Relaxed surfaces of YLuCo2C2 (P-4m2)

Miller indices refer to the conventional cell with roughly a = 3.6 Å, c = 6.8 Å. A slab's termination, or an adsorbate's site, needn't be the most stable one. Unless it was free, the lattice is the bulk crystal's, which may come from another functional.

A (001) slab (16 C, 16 Co, 8 Lu and 8 Y atoms), relaxed in r2SCAN:
48
Lattice="5.11 0 0 0 10.2199 0 0 0 28.8638" pbc="T T F"
Y 4.919 0.211 7.873
Y 2.74 7.464 7.869
Co 0.139 7.785 9.343
Co 2.415 10.101 9.344
C 1.172 1.195 9.447
C 1.384 6.472 9.444
C 3.832 8.943 9.372
C 3.834 3.832 9.496
Co 5.039 2.531 9.666
Co 2.628 5.134 9.66
Lu 2.539 2.467 10.942
Lu 0.017 5.198 10.941
Lu 2.572 7.719 11.138
Lu 5.094 10.165 11.139
Co 5.099 2.563 12.567
C 1.278 3.833 12.582
Co 2.566 5.101 12.567
C 3.825 1.281 12.685
C 3.84 6.383 12.684
Co 5.109 7.667 12.735
Co 2.557 10.217 12.735
C 1.278 8.942 12.771
Y 2.519 2.558 14.365
Y 0.037 5.107 14.365
Y 2.592 7.668 14.499
Y 5.074 10.217 14.499
Co 0.002 2.558 16.129
C 3.833 3.833 16.092
Co 2.554 5.108 16.129
C 1.27 1.274 16.179
C 1.285 6.392 16.18
Co 0.011 7.674 16.297
C 3.833 8.942 16.282
Co 2.544 10.211 16.297
Lu 2.539 2.61 17.725
Lu 0.017 5.056 17.726
Lu 5.094 0.087 17.922
Lu 2.572 7.577 17.922
Co 2.484 0.024 19.198
Co 0.073 7.641 19.204
C 3.727 1.36 19.417
C 3.939 6.303 19.42
C 1.279 8.943 19.368
Co 4.97 2.674 19.519
C 1.277 3.832 19.492
Co 2.694 4.99 19.521
Y 2.364 2.344 20.991
Y 0.185 5.311 20.994

A (001) slab (8 C, 8 Co, 4 Lu and 4 Y atoms), relaxed in r2SCAN with the first 12 atoms held:
24
Lattice="5.11 0 0 0 5.11 0 0 0 27.11" pbc="T T F"
Co 2.555 0 10.898
C 1.277 1.277 10.924
Co 0 2.555 10.898
C 3.832 3.832 10.924
Y 0 0 12.678
Y 2.555 2.555 12.678
C 3.832 1.277 14.432
C 1.277 3.832 14.432
Co 2.555 0 14.458
Co 0 2.555 14.458
Lu 0 0 16.069
Lu 2.555 2.555 16.069
Co 2.555 0 7.812
C 3.832 1.277 7.765
Co 0 2.555 7.812
C 1.277 3.832 7.765
Lu 0 0 9.233
Lu 2.555 2.555 9.233
Co 2.555 0 17.783
C 1.277 1.277 17.754
Co 0 2.555 17.783
C 3.832 3.832 17.754
Y 0 0 19.368
Y 2.555 2.555 19.368

A (101) slab (32 C, 32 Co, 16 Lu and 16 Y atoms, net moment 0.2 μB), relaxed in r2SCAN with the first 36 atoms held:
96
Lattice="8.4915 0 0 2.3415 13.0794 0 0 0 28.0557" pbc="T T F"
C 1.71 0.804 12.366
C 6.048 0.848 12.421
Co 0.92 2.429 12.354
C 4.511 4.117 12.421
C 8.664 4.074 12.366
Co 7.874 5.699 12.354
C 7.126 7.344 12.366
C 2.973 7.387 12.421
Co 6.336 8.969 12.354
C 5.588 10.613 12.366
C 9.927 10.657 12.421
Co 4.799 12.238 12.354
Lu 6.587 3.097 13.191
Lu 5.05 6.367 13.191
Lu 3.512 9.637 13.191
Lu 10.466 12.907 13.191
Co 5.301 0.496 14.028
Co 3.763 3.766 14.028
Co 2.226 7.036 14.028
Co 9.18 10.306 14.028
Y 2.341 1.101 14.785
Y 0.804 4.371 14.785
Y 7.758 7.641 14.785
Y 6.22 10.911 14.785
Co 7.874 1.706 15.543
Co 6.336 4.976 15.543
Co 4.799 8.246 15.543
Co 3.261 11.515 15.543
C 0.172 0.081 15.555
C 4.511 0.125 15.61
C 2.973 3.395 15.61
C 7.126 3.351 15.555
C 5.588 6.621 15.555
C 1.436 6.664 15.61
C 4.051 9.89 15.555
C 8.39 9.934 15.61
Co 5.554 9.161 8.077
Co 4.439 11.501 8.054
Y 2.311 9.11 8.527
C 6.402 10.985 8.498
Y 5.415 2.523 8.552
Y 3.897 5.751 8.563
Y 9.152 12.348 8.566
C 7.492 1.504 9.133
C 4.501 8.086 9.129
Co 7.754 9.721 9.053
C 2.921 11.416 9.107
Co 6.271 12.821 9.07
C 3.308 1.464 9.202
C 1.754 4.784 9.222
C 6.013 4.789 9.155
C 8.67 8.132 9.19
Co 2.563 3.143 9.3
Co 9.515 6.483 9.278
Lu 1.145 0.591 9.936
Lu 8.129 3.784 9.948
Lu 6.604 7.061 9.972
Lu 4.837 10.28 10.263
Co 6.832 1.173 10.813
Co 5.302 4.484 10.824
Co 3.695 7.695 10.762
Co 2.123 11.064 10.762
Y 3.871 1.81 11.617
Y 2.329 5.066 11.643
Y 9.281 8.382 11.617
Y 7.719 11.631 11.642
Lu 3.521 5.667 16.34
Lu 5.063 2.362 16.368
Lu 1.988 8.929 16.376
Lu 8.953 12.188 16.405
Co 9.176 6.324 17.223
Co 7.645 9.598 17.224
Co 2.26 3.076 17.267
Co 6.146 12.819 17.257
Y 0.891 0.401 17.784
Y 7.704 3.719 17.988
Y 4.734 10.098 18.008
Y 6.214 6.935 18.056
Co 4.688 4.212 18.619
Co 3.212 7.505 18.602
C 4.018 5.897 18.698
C 2.548 9.177 18.746
Co 6.451 1.047 18.817
C 5.579 2.635 18.755
Co 10.389 10.871 18.831
C 1.416 2.673 18.888
C 8.414 5.999 18.863
C 6.951 9.243 18.878
C 5.345 12.445 18.9
C 9.639 12.522 18.901
Lu 3.536 1.627 19.381
Lu 1.955 4.977 19.378
Lu 8.976 8.227 19.39
Lu 7.518 11.466 19.376
Co 8.635 1.798 19.88
Co 3.868 12.049 19.916

A (102) slab (20 C, 20 Co, 10 Lu and 10 Y atoms, net moment 1.3 μB), relaxed in r2SCAN with the first 14 atoms held:
60
Lattice="7.2266 0 0 0 9.9105 0 0 0 27.6632" pbc="T T F"
C 1.807 3.206 12.595
C 5.42 3.206 12.595
Co 1.807 6.746 13.727
Co 5.42 6.746 13.727
C 0 6.764 13.747
C 3.613 6.764 13.747
Lu 0 4.327 13.789
Lu 3.613 4.327 13.789
Y 0 9.282 13.789
Y 3.613 9.282 13.789
Co 1.807 1.907 13.851
Co 5.42 1.907 13.851
C 1.807 0.572 15.068
C 5.42 0.572 15.068
C 1.807 8.581 8.006
Lu 0.026 9.695 8.818
Lu 3.587 9.695 8.818
C 3.623 2.207 8.863
C 7.217 2.207 8.863
Y 0.014 4.669 8.869
Y 3.6 4.669 8.869
Co 1.807 2.242 8.968
Co 5.42 2.231 8.972
Co 1.807 7.173 8.956
Co 5.42 7.292 9.039
C 5.42 5.789 10.031
C 1.807 5.785 10.113
Co 5.42 9.32 11.102
Co 1.807 9.362 11.231
C 3.618 9.389 11.239
C 7.222 9.389 11.239
Co 1.807 4.483 11.339
Co 5.42 4.512 11.332
Lu 0.023 6.948 11.314
Lu 3.59 6.948 11.314
Y 3.618 1.998 11.358
Y 7.222 1.998 11.358
Lu 3.625 1.696 16.241
Lu 7.215 1.696 16.241
Co 1.807 4.092 16.208
Y 0.05 6.676 16.229
Y 3.563 6.676 16.229
C 3.622 4.138 16.283
C 7.218 4.138 16.283
Co 5.42 4.234 16.438
Co 5.42 9.2 16.372
Co 1.807 9.254 16.364
C 1.807 7.898 17.541
C 5.42 7.841 17.618
Co 5.42 6.066 18.148
Co 1.807 1.337 18.502
Co 5.42 1.334 18.553
C 3.616 1.393 18.656
C 7.224 1.393 18.656
Co 1.807 6.516 18.69
Lu 0.017 8.929 18.674
Lu 3.596 8.929 18.674
Y 0.053 3.874 18.834
Y 3.56 3.874 18.834
C 1.807 5.125 19.656

A (103) slab (24 C, 24 Co, 12 Lu and 12 Y atoms, net moment 0.4 μB), relaxed in r2SCAN with the first 26 atoms held:
72
Lattice="7.2266 0 0 3.6133 12.7866 0 0 0 26.7988" pbc="T T F"
Y 3.613 3.597 11.483
Y 7.227 3.597 11.483
Co 1.807 6.073 12.034
Co 5.42 6.073 12.034
Lu 3.613 8.459 12.441
Lu 7.227 8.459 12.441
Co 5.42 10.845 12.849
Co 9.033 10.845 12.849
C 3.613 10.859 12.871
C 7.227 10.859 12.871
C 1.807 4.527 12.97
C 5.42 4.527 12.97
Y 3.613 0.534 13.399
Y 7.227 0.534 13.399
Co 1.807 3.01 13.95
Co 5.42 3.01 13.95
Lu 3.613 5.396 14.358
Lu 7.227 5.396 14.358
C 3.613 7.796 14.787
Co 5.42 7.782 14.765
C 7.227 7.796 14.787
Co 9.033 7.782 14.765
C 1.807 1.464 14.886
C 5.42 1.464 14.886
Y 3.613 10.257 15.316
Y 7.227 10.257 15.316
Y 3.611 10.168 7.697
Lu 3.616 1.908 8.605
Lu 7.226 1.971 8.588
Co 5.316 12.477 8.755
Co 9.139 12.478 8.757
C 3.614 4.211 9.063
C 7.227 4.292 9.075
C 5.331 10.683 9.118
C 9.125 10.684 9.122
Co 1.805 4.252 9.174
Co 5.422 4.253 9.176
Y 3.614 6.603 9.625
Y 7.227 6.705 9.577
Co 5.31 9.093 9.983
Co 9.144 9.09 9.982
Lu 7.227 11.382 10.471
Lu 3.615 11.487 10.644
Co 1.813 1.117 10.761
Co 5.414 1.12 10.77
C 3.613 1.11 10.874
C 7.228 1.146 10.86
C 5.42 7.586 11.01
C 9.034 7.587 11.01
Co 9.053 12.777 15.908
Co 1.78 0.015 15.953
Lu 3.628 2.309 16.202
Lu 7.24 2.371 16.353
Co 1.753 4.717 16.601
Co 5.396 4.684 16.703
C 7.199 4.746 16.695
C 3.566 4.717 16.777
C 5.422 11.201 16.808
C 9.027 11.197 16.79
Y 3.605 7.227 17.276
Y 7.242 7.169 17.337
Co 5.456 9.607 17.644
Co 8.997 9.609 17.655
Lu 3.591 11.86 18.187
Lu 7.238 11.936 18.162
Co 1.759 1.34 18.315
C 5.416 8.145 18.446
C 3.556 1.526 18.536
Co 5.413 1.494 18.501
C 9.049 8.166 18.489
C 7.239 1.41 18.572
Y 2.766 3.77 18.869
